Relaxed structures: amorphous SiO2/HfO2 with an oxide layer of 75% Nb and 25% Ce

Each slab has the added oxide between SiO2 below and HfO2 above. Learned potentials melted, quenched and relaxed it. DFT then relaxed only its middle, for up to 12 steps.

A slab (Ce2Hf24Nb6O115Si24), relaxed in r2SCAN:
171
Lattice="10.5 0 0 0 10.5 0 0 0 30" pbc="T T F"
O 6.88 1.986 5.402
O 9.453 3.037 5.392
O 0.9 5.006 5.496
O 8.8 5.603 5.617
O 7.811 8.13 5.637
O 8.746 0.333 5.775
O 3.539 5.602 5.793
O 6.226 5.941 5.896
Si 8.409 1.913 5.978
Si 9.922 4.499 6.012
O 1.839 7.519 6.006
O 4.389 0.881 6.055
O 4.967 3.49 6.101
Si 7.684 6.596 6.239
Si 5.539 1.998 6.325
Si 2.026 5.938 6.259
O 10.185 8.838 6.325
O 2.057 10.131 6.307
Si 4.941 5.082 6.412
Si 8.664 9.329 6.386
Si 1.22 8.806 6.749
Si 3.386 0.126 7.096
O 8.416 2.32 7.549
O 10.035 4.465 7.641
O 3.985 9.291 7.782
O 5.978 1.661 7.871
O 1.813 5.718 7.86
O 7.998 6.759 7.853
O 8.048 9.364 7.906
O 4.933 5.23 8.015
O 3.024 1.074 8.339
O 1.68 3.224 8.438
O 1.264 8.725 8.37
Si 0.859 4.606 8.555
O 5.887 7.891 8.564
Si 7.259 2.281 8.665
Si 7.469 8.053 8.705
O 0.205 1.051 8.95
Si 1.69 1.745 9.026
Si 4.512 8.521 9.083
O 6.879 3.767 9.168
Si 5.369 4.406 9.371
O 3.221 7.646 9.64
O 7.994 1.332 9.766
Si 1.718 8.309 9.836
O 4.513 3.129 9.867
Si 9.53 0.908 10.131
O 0.657 4.851 10.15
O 8.098 7.895 10.174
O 4.862 9.706 10.156
O 0.346 7.6 10.383
O 5.358 5.556 10.513
O 2.09 1.778 10.614
O 9.565 9.912 10.706
Ce 4.581 1.204 10.928
Si 9.461 8.314 10.94
O 1.91 9.539 10.888
O 10.046 1.903 11.303
O 2.879 5.422 11.477
Si 1.338 4.954 11.644
Si 4.409 5.866 11.78
Si 1.053 1.987 11.898
O 6.27 1.461 12.089
O 4.562 7.429 12.132
O 1.264 3.501 12.398
O 9.36 7.91 12.498
Si 1.944 9.728 12.519
O 0.613 5.979 12.627
O 1.32 0.699 12.848
O 3.745 2.245 12.826
O 3.538 9.79 12.834
O 4.939 4.994 13.044
O 6.069 9.495 13.1
Si 4.699 8.654 13.168
O 1.266 8.49 13.28
Si 0.109 7.32 13.387
Nb 6.51 0.748 13.907
Nb 4.447 3.44 13.984
O 8.135 0.46 14.52
O 5.99 2.629 14.547
O 4.458 8.105 14.668
O 10.238 6.92 14.879
O 3.168 3.973 15.244
O 5.295 0.256 15.341
O 0.017 3.369 15.876
Nb 4.571 9.26 16.197
O 0.285 9.623 16.244
O 2.055 1.72 16.517
Nb 1.719 3.635 16.512
O 8.568 5.09 16.642
O 2.861 9.593 16.619
Nb 9.72 6.485 16.721
O 8.655 7.981 16.847
Ce 8.58 10.162 16.888
O 0.959 5.489 17.034
O 7.419 1.642 17.149
Hf 8.915 3.085 17.25
O 5.897 8.558 17.232
Nb 1.182 0.253 17.337
O 10.009 1.344 17.346
O 2.291 3.696 18.311
O 10.107 3.631 18.803
O 10.155 6.8 18.807
O 10.129 9.827 18.799
O 7.522 10.145 18.846
O 7.61 3.48 18.851
O 2.124 10.132 18.915
O 4.962 10.437 18.912
O 5.094 3.279 18.993
O 7.453 6.704 19.039
Hf 6.306 1.548 19.078
O 4.992 6.676 19.061
O 2.208 6.861 19.054
Hf 1.093 5.126 19.217
Hf 6.291 8.424 19.307
Hf 6.314 5.033 19.462
Hf 1.098 8.468 19.511
O 7.753 1.543 20.468
O 2.594 1.621 20.526
Hf 3.693 3.208 20.508
Hf 9.017 3.24 20.526
Hf 3.658 6.777 20.541
Hf 8.856 6.755 20.533
Hf 8.97 10.329 20.479
Hf 3.627 10.429 20.483
O 2.565 4.933 20.623
O 7.819 8.545 20.726
O 7.783 4.987 20.869
O 10.345 5.094 20.916
O 5.072 8.53 20.919
O 2.57 8.598 20.858
O 5.117 1.532 20.95
O 10.166 1.518 20.966
O 5.067 5.026 21.026
O 10.306 8.46 21.01
O 3.912 3.281 22.635
O 9.162 3.276 22.627
O 3.912 6.781 22.634
O 9.16 6.78 22.627
O 3.913 10.284 22.635
O 9.162 10.281 22.631
O 1.192 3.283 22.822
O 6.441 3.283 22.828
O 1.192 6.781 22.827
O 6.441 6.784 22.834
O 1.193 10.28 22.826
O 6.443 10.285 22.829
Hf 0.078 1.53 23.108
Hf 5.327 1.534 23.118
Hf 0.079 5.029 23.109
Hf 5.329 5.033 23.119
Hf 0.08 8.531 23.11
Hf 5.33 8.535 23.117
Hf 2.663 3.281 24.218
Hf 7.917 3.281 24.216
Hf 2.666 6.78 24.219
Hf 7.919 6.781 24.218
Hf 2.665 10.28 24.218
Hf 7.917 10.283 24.218
O 1.52 1.533 24.634
O 3.963 1.531 24.595
O 6.772 1.534 24.642
O 9.215 1.532 24.587
O 1.52 5.03 24.639
O 3.964 5.032 24.593
O 6.774 5.032 24.645
O 9.215 5.029 24.584
O 1.521 8.532 24.64
O 3.963 8.53 24.59
O 6.773 8.537 24.644
O 9.215 8.526 24.586

A slab (Ce2Hf24Nb6O115Si24), relaxed in r2SCAN:
171
Lattice="10.5 0 0 0 10.5 0 0 0 30" pbc="T T F"
O 8.882 0.385 5.243
O 0.942 1.291 5.336
O 3.593 0.827 5.47
O 0.524 9.231 5.465
O 6.196 0.616 5.555
O 0.556 6.672 5.697
Si 10.387 0.167 5.823
O 7.774 2.646 6.036
O 2.601 3.229 5.978
Si 7.65 1.052 6.088
Si 2.325 1.642 6.079
O 9.667 4.363 6.194
O 2.803 8.039 6.202
Si 1.197 8.036 6.318
O 5.389 7.23 6.385
Si 4.857 0.524 6.453
O 7.023 5.058 6.459
Si 8.195 3.984 6.815
O 4.294 5.002 6.79
Si 0.125 5.529 6.763
Si 5.708 5.776 7.046
Si 4.173 8.086 7.062
Si 2.924 4.26 7.193
O 4.696 9.592 7.155
O 10.269 0.291 7.433
O 1.544 5.079 7.423
O 7.701 0.554 7.64
O 2.305 1.253 7.682
O 4.858 1.587 7.711
O 9.619 6.216 7.857
O 0.794 8.129 7.915
O 8.791 8.791 8.337
Si 8.999 10.402 8.343
O 8.339 3.732 8.412
Si 3.509 1.893 8.589
O 3.242 3.494 8.598
O 5.988 5.991 8.634
O 3.883 7.493 8.556
Si 9.894 7.629 8.594
Si 5.229 7.154 9.424
O 5.97 8.581 9.521
O 9.11 0.529 9.843
O 3.59 1.25 10.036
Si 8.459 3.902 10.028
O 9.787 7.31 10.23
O 7.536 2.649 10.541
O 9.954 3.572 10.615
O 8.062 5.389 10.582
Si 8.034 1.142 10.914
O 5.302 6.472 10.861
O 6.77 0.143 10.958
Si 6.346 9.09 11.014
O 1.813 2.655 11.316
Si 8.58 6.804 11.263
O 7.576 8.095 11.424
Si 2.852 1.431 11.46
Si 0.546 3.518 11.813
O 2.145 0.027 11.896
O 3.129 6.565 11.94
O 5.013 9.009 11.939
O 4.419 4.133 11.978
Si 4.543 5.716 12.026
O 0.931 5.06 12.154
O 8.596 1.226 12.427
O 4 1.565 12.59
Si 1.869 6.133 12.872
O 8.763 6.467 12.886
O 6.92 3.902 13.1
Ce 3.259 9.224 13.099
O 0.055 2.853 13.207
O 1.212 7.571 13.198
Nb 5.341 2.847 13.301
O 5.301 6.14 13.437
O 10.093 10.09 13.861
Nb 9.638 1.36 14.015
Hf 7.328 5.529 14.175
O 2.63 5.561 14.189
O 5.9 1.456 14.407
O 4.837 9.553 14.586
O 4.537 3.72 14.732
Ce 10.169 8.089 14.703
O 1.973 9.665 15.045
O 8.425 1.598 15.347
Nb 4.17 5.981 15.254
O 6.115 6.468 15.641
O 7.241 4.226 15.7
O 8.776 6.294 15.749
O 0.622 1.521 15.768
O 7.473 9.39 15.844
Nb 5.856 10.418 15.826
O 0.826 6.664 15.949
O 9.857 3.646 16.073
O 3.59 7.489 16.05
O 3.663 1.156 16.152
Nb 2.048 0.282 16.502
O 9.971 9.185 16.512
Hf 4.686 2.872 16.659
O 3.977 4.896 16.754
O 6.243 1.679 16.938
Hf 7.957 2.865 16.926
Nb 10.375 5.46 16.925
Si 0.42 2.663 17.059
Si 8.488 9.355 17.167
Hf 7.14 6.075 17.336
O 5.128 9.591 17.33
O 1.202 4.123 17.405
O 1.553 1.71 17.923
O 8.592 4.74 17.93
O 8.295 0.221 17.975
O 6.146 4.212 17.966
O 8.176 7.932 17.991
O 2.314 9.552 17.984
Hf 3.934 8.135 18.057
O 9.677 2.409 18.21
O 5.476 6.784 18.318
O 3.776 3.003 18.396
O 2.839 6.324 18.587
Hf 4.427 5.008 18.769
O 10.432 6.207 18.762
O 10.34 9.55 19.273
Hf 9.23 0.733 19.771
Hf 2.262 2.469 19.837
Hf 9.17 4.275 19.873
Hf 9.294 7.887 19.893
O 3.52 8.317 20.004
O 3.299 0.774 20.105
Hf 1.769 9.7 20.096
O 8.051 2.607 20.184
O 0.669 4.141 20.25
Hf 1.661 5.976 20.156
O 8.069 6.051 20.198
O 3.253 4.414 20.301
O 8.027 9.53 20.338
O 0.742 1.087 20.351
O 0.834 7.762 20.599
O 5.304 6.05 21.249
O 5.345 2.612 21.366
O 5.337 9.611 21.45
Hf 4.358 0.837 21.934
O 8.783 0.867 21.861
O 8.752 4.348 21.89
O 2.814 6.217 21.939
O 8.788 7.763 21.888
Hf 4.351 7.885 21.915
O 2.882 2.586 21.954
Hf 4.404 4.306 22.044
O 2.802 9.598 21.978
Hf 7.278 2.596 22.231
Hf 7.277 6.1 22.23
Hf 7.278 9.597 22.233
O 6.389 4.347 22.848
O 6.388 0.847 22.856
O 0.363 2.587 22.887
O 0.362 6.093 22.89
O 6.387 7.847 22.857
O 0.362 9.591 22.898
Hf 9.8 0.845 23.603
Hf 9.801 4.346 23.59
Hf 9.8 7.845 23.599
O 3.44 0.843 23.776
Hf 2.113 2.592 23.823
O 3.442 4.347 23.775
Hf 2.114 6.094 23.825
O 3.444 7.845 23.787
Hf 2.115 9.591 23.829
O 8.585 2.595 23.95
O 8.584 6.089 23.945
O 8.583 9.591 23.956
O 1.074 0.845 24.672
O 1.075 4.34 24.663
O 1.073 7.84 24.67

A slab (Ce2Hf24Nb6O115Si24), relaxed in r2SCAN:
171
Lattice="10.5 0 0 0 10.5 0 0 0 30" pbc="T T F"
O 8.595 2.858 5.348
O 0.786 3.398 5.525
O 10.207 0.818 5.613
O 5.875 2.416 5.67
O 2.65 5.409 5.687
O 3.262 2.797 5.823
O 3.583 8.041 5.897
O 1.741 9.798 5.889
Si 10.053 2.413 5.951
O 4.184 0.282 6.109
Si 7.246 3.088 6.25
Si 2.167 3.931 6.228
O 9.866 8.601 6.307
Si 4.482 1.883 6.354
Si 0.245 10.005 6.423
O 7.181 4.684 6.532
O 5.073 6.066 6.461
Si 3.532 6.531 6.501
O 7.477 7.368 6.498
Si 3.209 9.513 6.484
Si 6.567 6.095 7.035
Si 8.673 8.107 7.331
O 10.048 2.59 7.561
O 7.49 2.323 7.659
O 4.572 2.184 7.943
O 2.063 4.099 7.862
O 2.935 6.519 8.021
O 0.291 10.341 8.013
O 3.147 9.309 8.087
O 8.343 9.506 8.126
Si 8.811 2.454 8.581
O 8.938 7.068 8.6
O 6.499 6.269 8.656
Si 2.335 5.307 8.933
Si 9.527 10.202 9.023
Si 4.721 1.397 9.422
O 9.003 1.154 9.501
O 8.796 3.793 9.474
Si 7.631 6.926 9.608
Si 3.131 9.514 9.649
O 0.999 5.69 9.729
O 5.884 0.241 9.771
O 3.339 0.62 9.831
O 3.492 5.098 10.077
O 4.413 8.634 10.065
O 7.059 8.319 10.2
O 9.847 9.417 10.381
O 4.945 2.55 10.521
O 1.879 8.947 10.459
Si 5.805 9.277 10.551
O 7.999 5.936 10.808
Si 8.686 4.48 10.925
Si 0.73 5.798 11.336
Si 0.513 8.82 11.318
O 0.173 7.276 11.628
O 10.113 4.678 11.662
Si 3.632 5.473 11.665
O 7.76 3.527 11.801
Si 4.698 2.721 12.105
O 4.375 6.846 12.082
O 2.083 5.525 12.179
O 5.613 9.238 12.181
O 4.487 4.298 12.373
O 3.374 1.912 12.605
O 0.657 9.586 12.731
O 5.956 2.16 12.975
Si 4.746 8.123 13.027
Si 7.415 2.822 13.185
O 8.61 1.753 13.559
O 3.334 8.791 13.568
O 1.213 1.266 14.097
Si 2.72 1.964 14.083
O 5.564 7.67 14.338
O 7.397 3.89 14.392
Nb 1.652 9.178 14.354
O 10.356 3.735 14.623
O 2.668 3.443 14.669
O 0.958 7.682 14.739
Nb 10.019 1.865 14.813
O 3.56 0.95 15.049
O 9.488 0.283 15.787
O 5.244 3.91 15.85
O 3.567 6.354 16.086
Nb 7.024 4.034 16.247
Hf 5.116 7.419 16.231
O 8.8 2.65 16.336
O 1.796 9.859 16.289
Nb 10.202 4.315 16.436
O 8.626 5.249 16.384
Ce 3.212 4.31 16.525
O 4.479 9.351 16.572
O 6.574 1.919 16.735
Nb 3.421 0.327 16.838
O 0.822 2.587 16.782
O 1.022 5.518 16.906
O 6.287 5.911 16.906
Nb 8.105 0.734 17.082
O 7.234 9.628 17.05
O 3.856 2.201 17.409
O 7.141 3.897 18.445
O 2.073 0.6 18.512
O 9.655 0.737 18.474
O 4.663 0.292 18.627
Hf 5.601 2.343 18.558
O 10.01 4.07 18.59
O 2.135 7.472 18.628
O 4.878 7.574 18.576
Ce 0.823 9.2 18.627
O 4.659 4.289 18.674
O 10.045 7.42 18.664
O 2.051 4.068 18.757
O 7.317 7.563 18.837
O 7.107 0.808 18.923
Hf 0.901 2.356 18.853
Hf 0.935 5.845 19.032
Hf 6.198 5.819 18.985
Hf 6.246 9.299 19.007
Hf 8.715 3.992 20.227
Hf 3.555 7.568 20.182
Hf 8.776 7.554 20.236
Hf 3.442 0.527 20.269
Hf 8.654 0.712 20.328
Hf 3.455 4.065 20.285
O 2.406 9.301 20.344
O 2.355 2.26 20.407
O 7.673 5.701 20.398
O 4.88 2.291 20.521
O 2.409 5.839 20.502
O 7.676 9.378 20.451
O 10.22 2.29 20.582
O 10.182 9.323 20.57
O 7.677 2.415 20.692
O 10.195 5.784 20.68
O 4.95 5.875 20.669
O 4.96 9.273 20.672
O 3.837 0.562 22.334
O 9.087 0.568 22.328
O 3.833 4.066 22.332
O 9.082 4.067 22.329
O 3.835 7.566 22.335
O 9.085 7.559 22.332
O 1.112 0.561 22.53
O 6.364 0.562 22.521
O 1.11 4.062 22.535
O 6.36 4.062 22.522
O 1.112 7.556 22.533
O 6.362 7.563 22.523
Hf 5.246 2.311 22.813
Hf 10.498 2.311 22.816
Hf 5.246 5.812 22.812
Hf 10.496 5.809 22.822
Hf -0.001 9.309 22.815
Hf 5.246 9.312 22.816
Hf 2.583 0.559 23.92
Hf 7.833 0.562 23.912
Hf 2.584 4.06 23.921
Hf 7.83 4.061 23.913
Hf 2.584 7.558 23.922
Hf 7.831 7.561 23.914
O 1.435 2.31 24.346
O 3.877 2.311 24.286
O 6.683 2.312 24.339
O 9.125 2.314 24.285
O 3.88 5.812 24.288
O 6.684 5.812 24.337
O 9.125 5.811 24.293
O 1.435 9.308 24.345
O 3.877 9.314 24.291
O 6.685 9.312 24.34
O 9.125 9.315 24.282
O 1.437 5.809 24.352

A slab (Ce2Hf24Nb6O115Si24), relaxed in r2SCAN:
171
Lattice="10.5 0 0 0 10.5 0 0 0 30" pbc="T T F"
O 2.804 2.815 5.427
O 8.186 3.61 5.408
O 4.209 0.537 5.638
O 5.684 2.677 5.574
O 0.268 4.088 5.748
O 9.304 6.249 5.665
O 7.726 0.898 5.792
O 0.856 7.983 5.85
Si 4.201 2.12 6
Si 7.235 2.443 6.083
Si 9.264 4.665 6.082
O 8.827 8.846 6.091
O 6.186 9.282 6.071
O 3.549 8.567 6.158
Si 1.425 3.113 6.319
Si 9.853 7.605 6.401
Si 4.667 9.713 6.459
Si 7.643 9.903 6.484
O 0.707 1.694 6.713
Si 2.077 8.446 6.833
O 1.689 9.894 7.438
O 4.124 2.274 7.606
O 8.797 4.752 7.636
O 7.365 2.613 7.705
O 1.978 3.761 7.704
Si 0.971 0.713 7.995
O 10.065 7.369 8.027
O 4.688 10.034 8.047
O 2.145 7.383 8.066
O 7.71 10.076 8.095
Si 2.926 2.761 8.573
Si 7.881 3.848 8.623
O 10.11 0.345 8.758
O 1.993 1.491 9.003
Si 0.854 7.152 9.031
O 5.936 7.556 8.981
O 6.642 4.888 9.084
Si 5.154 9.001 9.296
Si 7.643 10.209 9.691
O 3.418 3.408 9.933
O 8.818 3.5 9.858
Si 6.133 6.191 9.934
O 0.747 8.533 9.937
O 0.956 5.875 10.002
Si 10.266 9.796 10.126
O 6.168 9.862 10.197
O 7.952 1.147 10.288
O 8.766 9.226 10.31
O 3.975 8.643 10.35
O 4.645 6.115 10.67
Si 8.285 2.515 11.015
O 7.076 6.342 11.259
O 0.211 0.127 11.447
Si 3.953 7.403 11.399
O 6.878 3.142 11.494
Si 2.936 3.197 11.465
Si 1.488 5.878 11.556
O 1.694 2.204 11.684
O 2.414 7.171 11.739
O 2.404 4.624 11.969
O 9.487 2.381 12.063
O 4.238 2.648 12.216
Si 0.353 1.523 12.256
Si 5.789 2.759 12.634
O 0.277 5.971 12.591
O 4.666 7.671 12.874
Nb 7.214 6.03 13.191
O 6.273 1.373 13.269
O 5.869 4.145 13.533
O 8.666 5.061 13.459
O 7.828 7.64 13.836
O 0.467 1.442 13.865
O 2.633 9.01 14.052
Si 4.146 8.41 14.247
Nb 0.02 5.823 14.468
O 5.24 9.458 14.804
O 10.498 7.675 14.87
O 1.786 5.724 15.003
Hf 6.417 0.742 15.143
O 10.409 3.797 15.072
O 6.499 5.882 15.072
Si 0.49 2.257 15.263
O 4.908 2.371 15.424
O 7.414 2.723 15.53
Nb 5.823 4.089 15.561
O 3.887 7.494 15.622
Nb 1.545 8.824 15.645
O 7.984 10.009 15.641
O 0.47 10.21 15.818
O 1.951 2.234 15.907
Hf 8.101 7.683 15.888
O 9.096 5.773 15.989
O 9.831 1.893 16.407
Hf 8.811 3.784 16.536
O 4.35 4.723 16.524
O 2.986 9.806 16.694
Hf 2.831 6.008 16.751
O 5.449 0.369 16.86
O 6.563 7.904 17.044
Ce 3.514 1.472 17.105
Hf 4.884 8.893 17.148
Hf 9.313 10.47 17.148
O 1.496 7.63 17.214
O 6.861 4.381 17.285
O 9.379 8.437 17.304
O 1.419 4.808 17.603
O 7.874 0.456 18.43
O 3.986 6.792 18.353
O 9.321 3.704 18.513
O 4.095 3.15 18.583
O 0.108 10.037 18.719
O 9.613 6.486 18.822
Hf 5.687 4.37 18.942
Nb 0.289 8.239 18.981
O 4.792 9.824 18.953
O 2.501 1.181 19.245
Nb 0.41 4.876 19.158
O 6.589 2.763 19.682
O 2.092 8.63 19.744
O 1.393 6.313 19.91
O 1.269 3.537 20.11
O 7.024 5.301 20.075
Hf 3.303 6.827 20.249
O 7.245 8.439 20.162
Ce 7.148 10.484 20.249
Hf 3.126 2.856 20.292
Hf 8.379 3.245 20.341
Hf 3.363 10.121 20.252
Hf 8.32 6.778 20.367
O 4.174 4.873 20.598
O 9.88 8.227 20.71
O 9.016 1.462 20.788
O 4.396 1.347 20.931
O 9.544 4.92 20.874
O 4.352 8.36 20.945
O 3.081 3.151 22.476
O 8.332 3.159 22.48
O 3.087 6.657 22.475
O 8.335 6.656 22.481
O 3.085 10.162 22.48
O 8.336 10.156 22.48
O 0.36 3.157 22.676
O 5.61 3.154 22.673
O 0.362 6.655 22.67
O 5.613 6.657 22.677
O 0.362 10.156 22.678
O 5.614 10.157 22.671
Hf 4.495 1.405 22.964
Hf 9.748 1.405 22.964
Hf 4.499 4.905 22.959
Hf 9.746 4.906 22.964
Hf 4.5 8.407 22.961
Hf 9.748 8.405 22.964
Hf 1.833 3.155 24.063
Hf 7.081 3.155 24.064
Hf 1.834 6.654 24.059
Hf 7.085 6.655 24.067
Hf 1.834 10.155 24.065
Hf 7.083 10.156 24.064
O 3.127 1.407 24.439
O 8.375 1.408 24.435
O 3.128 4.905 24.43
O 8.378 4.907 24.439
O 3.128 8.407 24.431
O 8.378 8.405 24.437
O 0.685 1.406 24.491
O 5.934 1.405 24.49
O 0.687 4.908 24.489
O 5.936 4.905 24.488
O 0.687 8.403 24.49
O 5.937 8.409 24.492

A slab (Ce2Hf24Nb6O115Si24), relaxed in r2SCAN:
171
Lattice="10.5 0 0 0 10.5 0 0 0 30" pbc="T T F"
O 7.322 1.73 5.366
O 6.641 9.567 5.446
O 9.236 10.458 5.475
O 7.495 7.1 5.632
O 0.609 8.67 5.591
O 7.77 4.581 5.684
O 1.306 0.767 5.835
Si 7.697 0.242 5.919
O 10.034 6.24 5.898
O 4.83 7.526 6.034
O 2.22 6.694 6.092
Si 0.179 10.134 6.129
Si 6.352 8.117 6.178
O 3.028 2.708 6.305
Si 7.357 3.101 6.273
Si 8.454 5.959 6.274
O 4.219 4.967 6.394
Si 0.727 7.261 6.392
Si 3.73 6.478 6.658
O 5.844 3.1 6.89
Si 1.938 1.7 7.007
Si 4.263 3.494 7.061
O 8.655 2.882 7.201
O 7.672 0.173 7.553
O 0.671 2.4 7.808
O 6.643 8.289 7.761
O 0.143 10.117 7.76
O 8.443 6.073 7.907
O 0.541 7.594 7.992
O 2.887 0.908 8.093
O 3.634 6.554 8.256
Si 9.725 2.888 8.389
Si 7.491 9.409 8.562
O 3.903 3.24 8.653
Si 0.024 8.908 8.84
O 10.012 4.357 9.023
Si 3.497 5.04 9.109
O 1.885 5.043 9.19
O 8.934 8.89 9.185
Si 2.449 0.16 9.548
Si 8.261 5.737 9.493
O 9.074 2.076 9.659
O 1.336 9.402 9.706
O 6.558 9.84 9.797
O 7.661 4.256 9.958
Si 0.479 5.317 9.985
O 6.99 6.629 9.999
O 3.88 10.088 10.023
O 9.662 6.314 10.204
O 4.531 5.343 10.299
Si 5.23 9.506 10.639
O 1.909 1.225 10.663
Si 8.102 2.878 10.717
Si 5.609 6.453 10.825
O 4.969 7.939 10.873
O 6.846 1.97 11.217
O 1.159 5.378 11.455
O 8.927 3.318 12.034
O 5.545 10.247 12.082
Si 1.56 1.014 12.253
O 5.91 5.977 12.334
O 0.72 10.124 12.421
Si 6.55 1.004 12.512
O 0.742 2.323 12.771
O 0.379 7.476 12.889
Si 0.951 5.944 12.982
O 2.92 0.839 13.118
Si 10.018 3.289 13.222
O 7.915 0.617 13.274
Si 0.602 8.954 13.539
O 10.428 4.816 13.55
O 5.749 1.636 13.797
O 2.254 5.974 13.927
Nb 6.031 6.775 14.041
O 4.371 7.853 13.962
O 7.165 8.174 13.969
Ce 4.169 10.1 14.287
O 1.973 8.94 14.478
O 9.373 2.741 14.616
O 9.984 9.356 14.618
O 6.98 5.302 14.779
Hf 7.562 1.869 14.956
Hf 3.005 7.037 15.446
Hf 8.161 9.143 15.532
O 8.9 7.139 15.552
O 5.831 9.791 15.626
O 5.12 6.428 15.885
O 1.103 0.696 15.971
O 8.174 0.549 16.139
O 6.661 3.147 16.233
O 0.086 4.818 16.345
O 1.079 7.401 16.288
O 3.539 8.892 16.373
Nb 1.022 9.43 16.543
Ce 0.41 2.668 16.641
Nb 6.472 4.932 16.626
O 2.743 3 16.662
Nb 9.892 6.417 16.842
O 2.877 5.804 17.093
O 9.711 9.089 17.118
O 7.99 5.539 17.393
O 7.215 8.649 17.43
Nb 5.254 8.937 17.4
O 9.274 2.55 17.867
Nb 3.068 4.211 17.955
O 5.121 4.379 18.096
O 1.649 9.674 18.239
O 4.682 7.529 18.545
O 5.044 10.323 18.539
O 1.207 3.704 18.674
O 10.093 7.109 18.709
Hf 8.776 8.893 19.005
O 9.996 0.163 19.158
Hf 8.733 1.706 19.529
O 6.713 2.014 19.515
O 3.468 3.57 19.81
O 7.564 7.548 19.872
O 7.695 10.313 19.967
Hf 5.558 3.595 20.09
O 7.342 4.5 20.056
O 2.282 5.85 20.218
Hf 1.157 10.174 20.209
Hf 3.881 7.226 20.308
Hf 5.794 0.226 20.404
O 2.096 1.366 20.407
Hf 0.642 6.936 20.438
O 2.188 8.422 20.478
Hf 1.587 3.2 20.555
O 10.062 2.234 20.92
O 10.101 8.761 20.871
O 5.087 5.609 20.951
O 9.706 5.626 21.049
Hf 7.533 6.12 21.036
O 4.86 8.917 20.993
O 4.846 1.852 21.06
O 0.895 0.128 22.616
O 6.144 0.128 22.606
O 0.893 3.626 22.613
O 6.142 3.631 22.606
O 0.895 7.132 22.612
O 6.143 7.128 22.604
O 3.616 0.132 22.799
O 8.869 0.129 22.806
O 3.612 3.629 22.798
O 8.867 3.63 22.806
O 3.617 7.13 22.806
O 8.866 7.132 22.8
Hf 4.732 1.881 23.085
Hf 9.984 1.88 23.098
Hf 4.73 5.379 23.087
Hf 9.98 5.382 23.091
Hf 4.733 8.881 23.085
Hf 9.985 8.88 23.097
Hf 2.151 0.129 24.197
Hf 7.396 0.128 24.192
Hf 2.146 3.628 24.196
Hf 7.394 3.629 24.192
Hf 2.146 7.129 24.196
Hf 7.393 7.129 24.191
O 0.852 1.881 24.573
O 3.296 1.879 24.615
O 6.1 1.882 24.559
O 8.541 1.879 24.619
O 0.849 5.383 24.564
O 3.291 5.375 24.616
O 6.096 5.38 24.563
O 8.539 5.382 24.615
O 0.854 8.878 24.571
O 3.297 8.883 24.615
O 6.101 8.88 24.56
O 8.542 8.877 24.619
